Relaxed surfaces of MgRhSn2 (C2/m)

Miller indices refer to the conventional cell with roughly a = 8.0 Å, b = 4.6 Å, c = 10.2 Å, beta = 112.4°. A slab's termination, or an adsorbate's site, needn't be the most stable one. Unless it was free, the lattice is the bulk crystal's, which may come from another functional.

A (010) slab (10 Mg, 10 Rh and 20 Sn atoms), relaxed in r2SCAN:
40
Lattice="7.9731 0 0 3.9953 9.4608 0 0 0 23.6066" pbc="T T F"
Sn 4.65 3.98 7.038
Sn 7.318 5.481 7.038
Sn 2.064 0.918 7.078
Sn 9.904 8.543 7.078
Mg 7.284 2.303 7.175
Mg 4.684 7.158 7.175
Rh 4.659 1.409 7.306
Rh 7.31 8.051 7.306
Mg 3.366 2.316 9.442
Sn 8.611 4.054 9.415
Sn 3.357 5.407 9.415
Mg 8.602 7.145 9.442
Sn 6.035 0.983 9.508
Rh 0.689 1.447 9.486
Rh 11.279 8.014 9.486
Sn 5.933 8.478 9.508
Sn 2.073 1.051 11.803
Rh 4.697 1.432 11.803
Mg 7.368 2.33 11.803
Sn 4.644 4.039 11.803
Sn 7.325 5.422 11.803
Mg 4.601 7.131 11.803
Rh 7.271 8.028 11.803
Sn 9.896 8.41 11.803
Sn 6.035 0.983 14.099
Rh 0.689 1.447 14.121
Rh 11.279 8.014 14.121
Sn 5.933 8.478 14.099
Mg 3.366 2.316 14.164
Sn 8.611 4.054 14.192
Sn 3.357 5.407 14.192
Mg 8.602 7.145 14.164
Rh 4.659 1.409 16.301
Rh 7.31 8.051 16.301
Mg 7.284 2.303 16.432
Mg 4.684 7.158 16.432
Sn 2.064 0.918 16.529
Sn 9.904 8.543 16.529
Sn 4.65 3.98 16.569
Sn 7.318 5.481 16.569

A (110) slab (6 Mg, 6 Rh and 12 Sn atoms), relaxed in r2SCAN:
24
Lattice="4.6108 0 0 -1.1564 9.6715 0 0 0 24.5597" pbc="T T F"
Sn -0.716 9.514 7.222
Mg 1.631 3.084 7.393
Sn 1.633 6.189 7.639
Rh 3.97 1.944 8.425
Rh 1.649 8.669 8.417
Sn 3.929 4.528 8.749
Mg -0.661 7.474 9.453
Sn 1.734 1.194 9.592
Mg 4.055 2.254 11.102
Sn 1.663 8.445 11.098
Sn -0.567 5.237 11.735
Rh 1.781 1.061 12.269
Rh -0.61 7.779 12.291
Sn 1.738 3.603 12.825
Sn 4.119 0.395 13.462
Mg 1.727 6.586 13.458
Sn -0.563 7.646 14.968
Mg 1.832 1.366 15.107
Sn 1.853 4.312 15.811
Rh 4.134 0.171 16.142
Rh 1.812 6.896 16.135
Sn 4.149 2.651 16.921
Mg -0.46 5.756 17.167
Sn 0.731 8.997 17.338

A (001) slab (4 Mg, 4 Rh and 8 Sn atoms), relaxed in r2SCAN with the first 7 atoms held:
16
Lattice="4.6108 0 0 -2.2828 4.006 0 0 0 31.5088" pbc="T T F"
Sn -0.492 2.966 11.572
Sn 2.82 1.04 13.593
Rh 0.55 2.36 14.01
Mg -1.769 3.708 14.878
Sn 0.585 2.34 16.631
Sn -1.711 3.674 17.996
Mg 0.643 2.306 19.748
Sn 4.103 0.295 7.046
Sn 1.792 1.638 8.497
Mg 4.101 0.297 10.112
Rh 1.776 1.647 11.196
Rh -1.668 3.648 20.616
Sn 2.93 0.977 21.037
Sn -0.816 3.154 23.245
Rh 3.794 0.475 23.426
Mg 1.488 1.815 24.285

A (10-1) slab (6 Mg, 6 Rh and 12 Sn atoms), relaxed in r2SCAN:
24
Lattice="4.6333 0 0 0 10.263 0 0 0 24.6806" pbc="T T F"
Mg 0 7.829 7.503
Sn 0 4.903 8.075
Sn 2.317 1.665 8.3
Rh 2.317 9.217 8.25
Sn 2.317 6.696 8.981
Sn 0 10.188 9.108
Rh 0 2.624 9.303
Mg 2.317 3.984 10.137
Mg 2.317 9.401 10.883
Rh 0 0.5 11.697
Sn 0 3.223 11.852
Sn 2.317 6.555 11.991
Sn 0 8.343 12.689
Sn 2.317 1.412 12.828
Rh 2.317 4.136 12.984
Mg 0 5.497 13.798
Mg 0 0.651 14.544
Rh 2.317 2.011 15.377
Sn 2.317 4.71 15.572
Sn 0 8.202 15.7
Sn 0 2.97 16.381
Rh 0 5.682 16.43
Sn 2.317 9.995 16.606
Mg 2.317 7.069 17.178
